Relaxed structures from a DFT study of Mo(cyclo[CCHCHCHCH]) adsorbed on Mo(111)

They can include metastable forms and reference structures, such as a clean host or a free molecule. Learned potentials proposed many of the starting structures, and made any amorphous part.

A slab (C5H4Mo85), relaxed in rev-vdW-DF2 with the first 42 atoms held:
94
Lattice="11.7814 0 0 -5.8907 10.203 0 0 0 27.5" pbc="T T F"
Mo 9.257 0.486 6
Mo 1.683 1.943 6
Mo 5.891 3.401 6
Mo -1.683 4.859 6
Mo 2.525 6.316 6
Mo 6.732 7.774 6
Mo -0.841 9.231 6
Mo 6.732 0.972 6.909
Mo -0.841 2.429 6.909
Mo 3.366 3.887 6.909
Mo 7.574 5.344 6.909
Mo 0 6.802 6.909
Mo 4.208 8.26 6.909
Mo -3.366 9.717 6.909
Mo 0 0 7.818
Mo 4.208 1.458 7.818
Mo 8.415 2.915 7.818
Mo 0.842 4.373 7.818
Mo 5.049 5.83 7.818
Mo -2.525 7.288 7.818
Mo 1.683 8.745 7.818
Mo 9.257 0.486 8.727
Mo 1.683 1.943 8.727
Mo 5.891 3.401 8.727
Mo -1.683 4.859 8.727
Mo 2.525 6.316 8.727
Mo 6.732 7.774 8.727
Mo -0.841 9.231 8.727
Mo 6.732 0.972 9.636
Mo -0.841 2.429 9.636
Mo 3.366 3.887 9.636
Mo 7.574 5.344 9.636
Mo 0 6.802 9.636
Mo 4.208 8.26 9.636
Mo -3.366 9.717 9.636
Mo 0 0 10.545
Mo 4.208 1.458 10.545
Mo 8.415 2.915 10.545
Mo 0.842 4.373 10.545
Mo 5.049 5.83 10.545
Mo -2.525 7.288 10.545
Mo 1.683 8.745 10.545
Mo 5.888 3.399 11.445
Mo 9.255 0.486 11.469
Mo 1.68 1.945 11.467
Mo -1.682 4.859 11.469
Mo 2.528 6.318 11.463
Mo 6.73 7.771 11.468
Mo -0.843 9.235 11.47
Mo 6.733 0.972 12.363
Mo -0.844 2.425 12.393
Mo 3.353 3.878 12.38
Mo 7.581 5.346 12.388
Mo 0.004 6.804 12.4
Mo 4.2 8.255 12.4
Mo -3.372 9.713 12.393
Mo 4.216 1.46 13.301
Mo 8.395 2.904 13.299
Mo 0.839 4.378 13.296
Mo 5.048 5.824 13.315
Mo -2.523 7.274 13.297
Mo 1.664 8.757 13.287
Mo 5.888 10.194 13.292
Mo 5.889 3.415 14.14
Mo 9.248 0.469 14.221
Mo -0.843 9.238 14.248
Mo 1.668 1.945 14.271
Mo -1.696 4.829 14.27
Mo 2.526 6.315 14.259
Mo 6.722 7.776 14.275
Mo -0.847 2.413 15.016
Mo 3.34 3.888 15.048
Mo 0.012 6.818 15.023
Mo 4.159 8.285 15.032
Mo -3.366 9.702 15.021
Mo 6.718 0.948 15.094
Mo 7.585 5.372 15.06
Mo 0.007 0.008 15.74
Mo 4.123 1.472 15.811
Mo 0.836 4.383 15.761
Mo 5.046 5.797 15.83
Mo -2.526 7.285 15.762
Mo 8.403 2.966 15.898
Mo 1.672 8.752 15.857
Mo 5.909 3.41 16.615
C 7.18 0.221 17.189
C 5.917 0.831 17.593
H 9.253 0.992 17.61
C 8.18 1.195 17.608
H 4.978 0.247 17.659
C 7.572 2.296 18.296
C 6.15 2.038 18.371
H 8.107 3.016 18.916
H 5.479 2.43 19.14

A slab (C5H4Mo85), relaxed in rev-vdW-DF2 with the first 42 atoms held:
94
Lattice="11.7814 0 0 -5.8907 10.203 0 0 0 27.5" pbc="T T F"
Mo 9.257 0.486 6
Mo 1.683 1.943 6
Mo 5.891 3.401 6
Mo -1.683 4.859 6
Mo 2.525 6.316 6
Mo 6.732 7.774 6
Mo -0.841 9.231 6
Mo 6.732 0.972 6.909
Mo -0.841 2.429 6.909
Mo 3.366 3.887 6.909
Mo 7.574 5.344 6.909
Mo 0 6.802 6.909
Mo 4.208 8.26 6.909
Mo -3.366 9.717 6.909
Mo 0 0 7.818
Mo 4.208 1.458 7.818
Mo 8.415 2.915 7.818
Mo 0.842 4.373 7.818
Mo 5.049 5.83 7.818
Mo -2.525 7.288 7.818
Mo 1.683 8.745 7.818
Mo 9.257 0.486 8.727
Mo 1.683 1.943 8.727
Mo 5.891 3.401 8.727
Mo -1.683 4.859 8.727
Mo 2.525 6.316 8.727
Mo 6.732 7.774 8.727
Mo -0.841 9.231 8.727
Mo 6.732 0.972 9.636
Mo -0.841 2.429 9.636
Mo 3.366 3.887 9.636
Mo 7.574 5.344 9.636
Mo 0 6.802 9.636
Mo 4.208 8.26 9.636
Mo -3.366 9.717 9.636
Mo 0 0 10.545
Mo 4.208 1.458 10.545
Mo 8.415 2.915 10.545
Mo 0.842 4.373 10.545
Mo 5.049 5.83 10.545
Mo -2.525 7.288 10.545
Mo 1.683 8.745 10.545
Mo 9.257 0.486 11.453
Mo 1.686 1.942 11.461
Mo 5.893 3.406 11.472
Mo -1.685 4.854 11.469
Mo 2.528 6.313 11.47
Mo 6.73 7.768 11.471
Mo -0.844 9.233 11.464
Mo 4.209 8.249 12.328
Mo 6.723 0.972 12.386
Mo -0.841 2.432 12.386
Mo 3.372 3.894 12.4
Mo 7.566 5.338 12.414
Mo -0.011 6.796 12.392
Mo -3.363 9.716 12.386
Mo 4.22 1.471 13.293
Mo 8.41 2.908 13.332
Mo 0.835 4.355 13.294
Mo 5.039 5.838 13.317
Mo -2.534 7.275 13.289
Mo 1.686 8.739 13.286
Mo 5.88 10.192 13.285
Mo 9.259 0.461 14.157
Mo 1.68 1.939 14.259
Mo 5.888 3.422 14.296
Mo -1.694 4.858 14.288
Mo 2.489 6.334 14.27
Mo 6.725 7.785 14.268
Mo -0.855 9.243 14.268
Mo 3.367 3.916 15.028
Mo -0.034 6.774 15.021
Mo -3.342 9.718 15.009
Mo 6.725 0.978 15.062
Mo -0.853 2.421 15.06
Mo 7.551 5.359 15.05
Mo 4.218 8.195 15.074
Mo -2.532 7.289 15.742
Mo 0.103 0.124 15.812
Mo 4.198 1.477 15.755
Mo 8.416 2.865 15.823
Mo 0.842 4.349 15.754
Mo 5.016 5.864 15.828
Mo 1.511 8.777 15.81
Mo 9.367 0.145 16.696
C 4.197 8.266 17.302
H 2.038 7.801 17.843
H 6.183 9.236 17.843
C 2.907 8.486 17.94
C 5.076 9.238 17.938
C 3.017 9.52 18.94
C 4.351 9.982 18.938
H 10.652 0.56 19.574
H 2.213 9.88 19.578

A slab (C5H4Mo85), relaxed in rev-vdW-DF2 with the first 42 atoms held:
94
Lattice="11.7814 0 0 -5.8907 10.203 0 0 0 27.5" pbc="T T F"
Mo 9.257 0.486 6
Mo 1.683 1.943 6
Mo 5.891 3.401 6
Mo -1.683 4.859 6
Mo 2.525 6.316 6
Mo 6.732 7.774 6
Mo -0.841 9.231 6
Mo 6.732 0.972 6.909
Mo -0.841 2.429 6.909
Mo 3.366 3.887 6.909
Mo 7.574 5.344 6.909
Mo 0 6.802 6.909
Mo 4.208 8.26 6.909
Mo -3.366 9.717 6.909
Mo 0 0 7.818
Mo 4.208 1.458 7.818
Mo 8.415 2.915 7.818
Mo 0.842 4.373 7.818
Mo 5.049 5.83 7.818
Mo -2.525 7.288 7.818
Mo 1.683 8.745 7.818
Mo 9.257 0.486 8.727
Mo 1.683 1.943 8.727
Mo 5.891 3.401 8.727
Mo -1.683 4.859 8.727
Mo 2.525 6.316 8.727
Mo 6.732 7.774 8.727
Mo -0.841 9.231 8.727
Mo 6.732 0.972 9.636
Mo -0.841 2.429 9.636
Mo 3.366 3.887 9.636
Mo 7.574 5.344 9.636
Mo 0 6.802 9.636
Mo 4.208 8.26 9.636
Mo -3.366 9.717 9.636
Mo 0 0 10.545
Mo 4.208 1.458 10.545
Mo 8.415 2.915 10.545
Mo 0.842 4.373 10.545
Mo 5.049 5.83 10.545
Mo -2.525 7.288 10.545
Mo 1.683 8.745 10.545
Mo 9.26 0.483 11.47
Mo 1.681 1.938 11.471
Mo 5.889 3.402 11.464
Mo -1.683 4.858 11.452
Mo 2.528 6.315 11.461
Mo 6.735 7.778 11.472
Mo -0.844 9.226 11.469
Mo -0.841 2.419 12.328
Mo 6.721 0.966 12.392
Mo 3.37 3.886 12.386
Mo 7.564 5.345 12.386
Mo 0 6.805 12.386
Mo 4.213 8.267 12.4
Mo -3.374 9.71 12.414
Mo 11.772 0.008 13.316
Mo 4.199 1.445 13.289
Mo 8.418 2.909 13.286
Mo 0.832 4.362 13.284
Mo 5.062 5.844 13.294
Mo -2.53 7.281 13.332
Mo 1.676 8.727 13.294
Mo -1.681 4.834 14.158
Mo 9.221 0.503 14.269
Mo 1.676 1.955 14.267
Mo 5.877 3.414 14.268
Mo 2.522 6.313 14.258
Mo 6.729 7.795 14.297
Mo -0.852 9.231 14.288
Mo 6.699 0.944 15.021
Mo 3.39 3.888 15.009
Mo 4.209 8.289 15.028
Mo -0.831 2.365 15.072
Mo 7.566 5.35 15.062
Mo -0.011 6.794 15.06
Mo -3.39 9.732 15.051
Mo 4.2 1.459 15.742
Mo 11.747 0.038 15.829
Mo 8.245 2.946 15.81
Mo 0.946 4.496 15.811
Mo 5.039 5.85 15.755
Mo -2.524 7.238 15.822
Mo 1.683 8.722 15.754
Mo -1.569 4.512 16.697
C -0.85 2.428 17.303
H 8.771 1.97 17.848
H 1.137 3.396 17.838
C 9.642 2.653 17.943
C 0.031 3.399 17.936
C -2.025 3.688 18.941
C -0.691 4.147 18.936
H 8.954 4.052 19.579
H -0.277 4.929 19.57

A slab (C5H4Mo85), relaxed in rev-vdW-DF2 with the first 42 atoms held:
94
Lattice="11.7814 0 0 -5.8907 10.203 0 0 0 27.5" pbc="T T F"
Mo 9.257 0.486 6
Mo 1.683 1.943 6
Mo 5.891 3.401 6
Mo -1.683 4.859 6
Mo 2.525 6.316 6
Mo 6.732 7.774 6
Mo -0.841 9.231 6
Mo 6.732 0.972 6.909
Mo -0.841 2.429 6.909
Mo 3.366 3.887 6.909
Mo 7.574 5.344 6.909
Mo 0 6.802 6.909
Mo 4.208 8.26 6.909
Mo -3.366 9.717 6.909
Mo 0 0 7.818
Mo 4.208 1.458 7.818
Mo 8.415 2.915 7.818
Mo 0.842 4.373 7.818
Mo 5.049 5.83 7.818
Mo -2.525 7.288 7.818
Mo 1.683 8.745 7.818
Mo 9.257 0.486 8.727
Mo 1.683 1.943 8.727
Mo 5.891 3.401 8.727
Mo -1.683 4.859 8.727
Mo 2.525 6.316 8.727
Mo 6.732 7.774 8.727
Mo -0.841 9.231 8.727
Mo 6.732 0.972 9.636
Mo -0.841 2.429 9.636
Mo 3.366 3.887 9.636
Mo 7.574 5.344 9.636
Mo 0 6.802 9.636
Mo 4.208 8.26 9.636
Mo -3.366 9.717 9.636
Mo 0 0 10.545
Mo 4.208 1.458 10.545
Mo 8.415 2.915 10.545
Mo 0.842 4.373 10.545
Mo 5.049 5.83 10.545
Mo -2.525 7.288 10.545
Mo 1.683 8.745 10.545
Mo 5.891 3.406 11.447
Mo 9.255 0.485 11.473
Mo 1.683 1.94 11.468
Mo -1.684 4.853 11.465
Mo 2.524 6.318 11.464
Mo 6.733 7.771 11.472
Mo -0.84 9.235 11.465
Mo 6.741 0.962 12.385
Mo -0.84 2.421 12.396
Mo 3.355 3.883 12.383
Mo 7.567 5.34 12.362
Mo -0.008 6.804 12.393
Mo 4.207 8.26 12.395
Mo -3.368 9.705 12.406
Mo 11.775 0.002 13.297
Mo 4.208 1.456 13.31
Mo 8.405 2.929 13.294
Mo 0.849 4.382 13.294
Mo 5.054 5.817 13.302
Mo -2.534 7.266 13.287
Mo 1.675 8.744 13.295
Mo 5.881 3.379 14.141
Mo -1.689 4.84 14.215
Mo 9.247 0.502 14.284
Mo 1.668 1.93 14.268
Mo 2.532 6.325 14.267
Mo 6.744 7.773 14.253
Mo -0.858 9.234 14.258
Mo -0.837 2.444 15.023
Mo 3.344 3.88 15.047
Mo -0.039 6.803 15.018
Mo 4.205 8.266 15.024
Mo -3.373 9.67 15.036
Mo 6.733 0.934 15.058
Mo 7.578 5.354 15.089
Mo 5.869 10.201 15.744
Mo 4.221 1.471 15.826
Mo 0.859 4.382 15.756
Mo 4.973 5.844 15.812
Mo 1.658 8.728 15.763
Mo 8.387 2.88 15.901
Mo -2.523 7.252 15.856
Mo 5.905 3.374 16.617
C 8.286 5.839 17.19
H -1.862 4.355 17.646
C 8.849 4.566 17.628
C 6.884 5.751 17.588
H 6.236 6.647 17.652
C 7.866 3.779 18.311
C 6.644 4.55 18.374
H 8.084 2.907 18.928
H 5.872 4.443 19.14

A slab (C5H4Mo85), relaxed in rev-vdW-DF2 with the first 42 atoms held:
94
Lattice="11.7814 0 0 -5.8907 10.203 0 0 0 27.5" pbc="T T F"
Mo 9.257 0.486 6
Mo 1.683 1.943 6
Mo 5.891 3.401 6
Mo -1.683 4.859 6
Mo 2.525 6.316 6
Mo 6.732 7.774 6
Mo -0.841 9.231 6
Mo 6.732 0.972 6.909
Mo -0.841 2.429 6.909
Mo 3.366 3.887 6.909
Mo 7.574 5.344 6.909
Mo 0 6.802 6.909
Mo 4.208 8.26 6.909
Mo -3.366 9.717 6.909
Mo 0 0 7.818
Mo 4.208 1.458 7.818
Mo 8.415 2.915 7.818
Mo 0.842 4.373 7.818
Mo 5.049 5.83 7.818
Mo -2.525 7.288 7.818
Mo 1.683 8.745 7.818
Mo 9.257 0.486 8.727
Mo 1.683 1.943 8.727
Mo 5.891 3.401 8.727
Mo -1.683 4.859 8.727
Mo 2.525 6.316 8.727
Mo 6.732 7.774 8.727
Mo -0.841 9.231 8.727
Mo 6.732 0.972 9.636
Mo -0.841 2.429 9.636
Mo 3.366 3.887 9.636
Mo 7.574 5.344 9.636
Mo 0 6.802 9.636
Mo 4.208 8.26 9.636
Mo -3.366 9.717 9.636
Mo 0 0 10.545
Mo 4.208 1.458 10.545
Mo 8.415 2.915 10.545
Mo 0.842 4.373 10.545
Mo 5.049 5.83 10.545
Mo -2.525 7.288 10.545
Mo 1.683 8.745 10.545
Mo 5.887 3.4 11.442
Mo 9.258 0.487 11.47
Mo 1.682 1.947 11.469
Mo -1.683 4.855 11.469
Mo 2.527 6.318 11.467
Mo 6.731 7.77 11.468
Mo -0.849 9.232 11.47
Mo 6.734 0.966 12.355
Mo -0.84 2.425 12.394
Mo 3.355 3.886 12.384
Mo 7.576 5.34 12.397
Mo 0.001 6.802 12.398
Mo 4.2 8.259 12.395
Mo -3.375 9.712 12.397
Mo 4.216 1.459 13.304
Mo 8.398 2.9 13.294
Mo 0.84 4.385 13.297
Mo 5.044 5.828 13.314
Mo -2.531 7.261 13.302
Mo 1.664 8.758 13.269
Mo 5.888 10.196 13.291
Mo 9.249 0.473 14.225
Mo 5.894 3.398 14.168
Mo -0.858 9.225 14.243
Mo 1.672 1.943 14.277
Mo -1.698 4.827 14.272
Mo 2.512 6.349 14.269
Mo 6.739 7.779 14.272
Mo -0.84 2.422 15.014
Mo 3.328 3.909 15.049
Mo 0.007 6.828 15.033
Mo 4.173 8.27 15.027
Mo -3.373 9.698 15.026
Mo 6.737 0.92 15.095
Mo 7.568 5.333 15.076
Mo 11.775 0.001 15.739
Mo 4.133 1.48 15.805
Mo 0.833 4.399 15.761
Mo 5.001 5.84 15.813
Mo -2.531 7.256 15.763
Mo 8.447 2.885 15.857
Mo 1.69 8.767 15.867
Mo 5.865 3.338 16.605
C 6.589 0.322 17.409
C 7.06 1.735 17.423
H 5.529 0.072 17.565
C 8.42 1.659 17.944
C 1.745 9.689 17.999
C 8.739 0.324 18.277
H 9.017 2.514 18.29
H 1.575 8.718 18.482
H 3.778 10.194 18.74
